Relaxed structures from a DFT study of the reaction O-GaEt2* + H2O → O-GaEt(OH)* + C2H6 (co-reactant's ligand exchange; following O-H* + GaEt3 → O-GaEt2* + C2H6; the grafted Ga is bonded to one O and one OH of the surface) on α-cristobalite SiO2(101) with 4.9 single silanols per nm²

They can include metastable forms and reference structures, such as a clean host or a free molecule. Learned potentials proposed many of the starting structures, and made any amorphous part.

A slab (C2GaH21O65Si32), relaxed in r2SCAN+rVV10 with the first 40 atoms held:
121
Lattice="12.8567 0 0 -2.0524 12.6918 0 0 0 25" pbc="T T F"
H 7.08 2.814 6
H 3.353 5.987 6
H -0.375 9.16 6
H 8.755 12.333 6
H 1.73 0.184 6.474
H 10.859 3.357 6.474
H 7.132 6.53 6.474
H 3.405 9.703 6.474
O 5.86 1.102 7.332
O 2.133 4.275 7.332
O 11.262 7.448 7.332
O 7.535 10.621 7.332
Si 6.589 2.542 7.355
Si 2.862 5.715 7.355
Si -0.866 8.888 7.355
Si 8.264 12.061 7.355
Si 2.254 0.295 7.843
O 9.267 0.518 7.774
Si 11.383 3.467 7.843
O 5.539 3.691 7.774
Si 7.656 6.64 7.843
O 1.812 6.864 7.774
Si 3.929 9.813 7.843
O 10.941 10.037 7.774
O 0 2.816 7.898
O 9.129 5.989 7.898
O 5.402 9.162 7.898
O 1.675 12.335 7.898
Si 5.232 0.017 8.345
O 2.383 1.84 8.29
Si 1.505 3.19 8.345
O 11.512 5.013 8.29
Si 10.634 6.363 8.345
O 7.785 8.186 8.29
Si 6.907 9.536 8.345
O 4.058 11.358 8.29
O 7.806 2.577 8.414
O 4.078 5.75 8.414
O 0.351 8.923 8.414
O 9.481 12.096 8.414
Si 9.107 1.719 8.855
O 10.407 2.676 8.865
Si 5.378 4.894 8.855
O 6.681 5.848 8.862
Si 1.65 8.064 8.852
O 2.953 9.02 8.863
Si 10.78 11.237 8.854
O -0.776 12.194 8.863
O 5.219 0.664 9.825
O 1.52 3.832 9.821
O 10.651 7.003 9.825
O 6.95 10.185 9.818
O 1.458 7.477 10.344
O 10.58 10.655 10.347
O 8.926 1.152 10.363
O 5.194 4.349 10.366
O 0.056 2.18 11.25
O 9.199 5.338 11.244
O 5.459 8.521 11.199
Si 6.259 9.928 11.24
Si 4.533 0.442 11.27
Si 0.845 3.598 11.263
Si 9.977 6.76 11.263
O 1.693 11.723 11.256
O 3.565 1.675 11.636
O -0.178 4.812 11.579
O 8.95 7.965 11.592
O 5.233 11.138 11.554
Si 9.391 1.359 11.904
Si 5.647 4.566 11.908
Si 1.918 7.718 11.878
Si 11.061 10.863 11.883
O 3.393 7.113 12.143
O -0.334 10.243 12.128
O 10.861 0.771 12.184
O 7.118 3.958 12.169
O 2.044 9.283 12.224
O -1.687 12.432 12.246
O 9.469 2.92 12.298
O 5.773 6.135 12.293
O 5.737 0.444 12.365
Si 12.422 1.13 12.392
O 1.993 3.638 12.394
Si 8.668 4.318 12.394
O 11.131 6.789 12.397
Si 4.934 7.509 12.36
O 7.395 9.95 12.39
Si 1.208 10.665 12.407
Si -0.397 5.927 12.735
Si 8.726 9.088 12.738
Si 4.996 12.274 12.67
O 8.331 0.54 12.836
Si 3.318 2.792 12.798
O 0.868 6.93 12.829
O 9.991 10.087 12.827
O 4.591 3.798 12.852
O 8.915 5.015 13.849
O 5.166 8.272 13.796
O 1.472 11.297 13.839
O -0.168 1.797 13.854
H 6.066 8.194 14.146
H 4.954 10.53 14.105
O 4.63 11.447 14.08
H 0.75 1.765 14.167
O 2.958 2.137 14.221
H 9.827 4.98 14.171
O -0.74 5.196 14.152
O 8.366 8.362 14.154
H -0.335 4.337 14.316
H 8.721 7.478 14.297
H 3.618 1.563 14.695
Ga 2.738 11.488 15.116
O 4.713 0.587 15.42
H 2.485 9.228 16.146
H 5.218 0.92 16.164
H 4.114 9.811 16.398
C 3.063 10.105 16.448
C 2.695 10.536 17.871
H 1.644 10.818 17.949
H 3.285 11.394 18.199
H 2.87 9.73 18.586

A slab (C2GaH21O65Si32), relaxed in r2SCAN+rVV10 with the first 40 atoms held:
121
Lattice="12.8567 0 0 -2.0524 12.6918 0 0 0 25" pbc="T T F"
H 7.08 2.814 6
H 3.353 5.987 6
H -0.375 9.16 6
H 8.755 12.333 6
H 1.73 0.184 6.474
H 10.859 3.357 6.474
H 7.132 6.53 6.474
H 3.405 9.703 6.474
O 5.86 1.102 7.332
O 2.133 4.275 7.332
O 11.262 7.448 7.332
O 7.535 10.621 7.332
Si 6.589 2.542 7.355
Si 2.862 5.715 7.355
Si -0.866 8.888 7.355
Si 8.264 12.061 7.355
Si 2.254 0.294 7.843
O 9.266 0.518 7.774
Si 11.383 3.467 7.843
O 5.539 3.691 7.774
Si 7.656 6.64 7.843
O 1.812 6.864 7.774
Si 3.929 9.813 7.843
O 10.942 10.037 7.774
O 0 2.816 7.898
O 9.129 5.989 7.898
O 5.402 9.162 7.898
O 1.675 12.335 7.898
Si 5.232 0.017 8.345
O 2.383 1.84 8.29
Si 1.505 3.19 8.345
O 11.512 5.013 8.29
Si 10.634 6.363 8.345
O 7.785 8.186 8.29
Si 6.907 9.536 8.345
O 4.058 11.358 8.29
O 7.806 2.577 8.414
O 4.078 5.75 8.414
O 0.351 8.923 8.414
O 9.48 12.096 8.414
Si 9.107 1.718 8.856
O 10.406 2.676 8.866
Si 5.378 4.893 8.855
O 6.681 5.848 8.863
Si 1.65 8.064 8.852
O 2.953 9.02 8.862
Si 10.779 11.236 8.852
O -0.777 12.194 8.863
O 5.222 0.67 9.822
O 1.514 3.832 9.823
O 10.647 7.001 9.827
O 6.948 10.189 9.817
O 1.468 7.479 10.346
O 10.578 10.647 10.342
O 8.929 1.143 10.361
O 5.194 4.342 10.363
O 5.463 8.525 11.202
Si 6.259 9.934 11.241
O 1.689 11.734 11.244
Si 4.532 0.45 11.266
O 0.044 2.199 11.265
Si 0.842 3.611 11.268
O 9.193 5.349 11.259
Si 9.975 6.768 11.269
O 3.565 1.684 11.632
O -0.169 4.834 11.586
O 8.954 7.978 11.596
O 5.231 11.142 11.559
Si 9.395 1.355 11.901
Si 5.652 4.561 11.903
Si 1.928 7.733 11.878
Si 11.067 10.867 11.872
O -0.329 10.241 12.116
O 10.863 0.762 12.186
O 7.121 3.949 12.164
O 3.4 7.125 12.158
O 2.058 9.301 12.211
O -1.674 12.438 12.215
O 9.479 2.92 12.279
O 5.781 6.132 12.277
O 5.733 0.448 12.364
Si 12.424 1.128 12.394
O 1.995 3.647 12.396
Si 8.67 4.311 12.396
O 11.13 6.801 12.402
Si 4.947 7.507 12.361
O 7.398 9.962 12.389
Si 1.21 10.675 12.395
Si -0.39 5.951 12.74
Si 8.731 9.107 12.738
Si 4.994 12.281 12.673
O 8.33 0.546 12.835
Si 3.319 2.798 12.797
O 0.873 6.957 12.831
O 9.998 10.103 12.826
O 4.594 3.801 12.853
O 5.197 8.256 13.8
O 1.465 11.315 13.825
O -0.162 1.762 13.867
O 8.913 4.983 13.862
H 6.101 8.18 14.141
H 4.971 10.554 14.132
O 4.626 11.462 14.088
H 0.76 1.74 14.169
O 2.958 2.142 14.219
H 9.823 4.941 14.187
O -0.73 5.233 14.164
O 8.366 8.394 14.159
H -0.252 4.427 14.384
H 8.785 7.55 14.355
H 3.621 1.571 14.693
H 2.819 8.378 14.986
Ga 2.723 11.502 15.113
O 4.723 0.602 15.408
H 1.278 8.863 15.682
C 2.341 8.74 15.898
H 5.221 0.928 16.16
C 2.976 10.047 16.381
H 2.439 7.954 16.65
H 4.046 9.917 16.567
H 2.539 10.362 17.333

A slab (C2GaH21O65Si32), relaxed in r2SCAN+rVV10 with the first 40 atoms held:
121
Lattice="12.8567 0 0 -2.0524 12.6918 0 0 0 25" pbc="T T F"
H 7.08 2.814 6
H 3.353 5.987 6
H -0.375 9.16 6
H 8.755 12.333 6
H 1.73 0.184 6.474
H 10.859 3.357 6.474
H 7.132 6.53 6.474
H 3.405 9.703 6.474
O 5.86 1.102 7.332
O 2.133 4.275 7.332
O 11.262 7.448 7.332
O 7.535 10.621 7.332
Si 6.589 2.542 7.355
Si 2.862 5.715 7.355
Si -0.866 8.888 7.355
Si 8.264 12.061 7.355
Si 2.254 0.294 7.843
O 9.266 0.518 7.774
Si 11.383 3.467 7.843
O 5.539 3.691 7.774
Si 7.656 6.64 7.843
O 1.812 6.864 7.774
Si 3.929 9.813 7.843
O 10.942 10.037 7.774
O 0 2.816 7.898
O 9.129 5.989 7.898
O 5.402 9.162 7.898
O 1.675 12.335 7.898
Si 5.232 0.017 8.345
O 2.383 1.84 8.29
Si 1.505 3.19 8.345
O 11.512 5.013 8.29
Si 10.634 6.363 8.345
O 7.785 8.186 8.29
Si 6.907 9.536 8.345
O 4.058 11.358 8.29
O 7.806 2.577 8.414
O 4.078 5.75 8.414
O 0.351 8.923 8.414
O 9.48 12.096 8.414
Si 9.109 1.722 8.848
Si 5.378 4.89 8.849
Si 10.773 11.238 8.85
O 10.408 2.68 8.861
O 6.677 5.849 8.864
Si 1.651 8.067 8.853
O 2.954 9.02 8.867
O -0.772 12.184 8.867
O 5.255 0.609 9.847
O 1.547 3.838 9.819
O 10.684 7.017 9.816
O 6.886 10.165 9.835
O 8.948 1.154 10.346
O 5.191 4.282 10.334
O 10.509 10.677 10.34
O 1.472 7.507 10.363
O 0.177 2.091 11.21
O 9.189 5.356 11.18
Si 10.001 6.752 11.245
Si 4.643 0.383 11.322
Si 0.9 3.538 11.259
O 5.457 8.564 11.346
Si 6.266 9.974 11.314
O 1.798 11.657 11.355
O 3.612 1.593 11.634
O -0.172 4.697 11.604
O 8.997 7.961 11.591
O 5.293 11.196 11.697
Si 9.452 1.399 11.866
Si 5.694 4.502 11.857
Si 1.928 7.644 11.907
O -0.329 10.185 11.93
Si 11.056 10.833 11.853
O 10.918 0.767 12.104
O 7.168 3.896 12.094
O 9.599 2.974 12.208
O 5.81 6.079 12.178
O 3.413 7.071 12.164
Si 8.707 4.31 12.327
O -1.643 12.38 12.292
O 5.795 0.437 12.445
Si 12.47 1.091 12.364
O 2.06 3.593 12.384
O 11.161 6.717 12.377
Si 4.968 7.435 12.397
O 1.977 9.185 12.419
O 7.473 9.958 12.388
Si 1.155 10.614 12.408
Si -0.396 5.827 12.74
O 8.393 0.692 12.832
Si 3.384 2.738 12.756
O 4.652 3.739 12.831
O 0.893 6.805 12.828
Si 8.764 9.068 12.75
O 10.054 10.04 12.847
Si 5.109 12.336 12.86
O -0.158 1.812 13.811
O 8.912 5.02 13.784
O 5.186 7.953 13.931
O 1.247 11.12 13.93
H 0.743 1.758 14.162
O 3.025 2.059 14.193
H 9.799 4.94 14.16
O -0.738 5.119 14.167
H 8.719 7.405 14.248
H 6.102 8.109 14.201
O 8.411 8.314 14.151
H -0.972 8.476 14.222
H -0.434 4.211 14.285
O 5.063 11.771 14.344
H 3.528 1.281 14.455
H 4.44 11.061 14.648
H 4.069 9.055 14.974
Ga 1.79 9.697 14.957
O 3.554 9.844 15.208
C -0.899 8.65 15.296
H -1.289 9.651 15.482
H 0.906 7.475 15.628
H 11.291 7.939 15.791
C 0.533 8.488 15.8
H 0.603 8.663 16.877
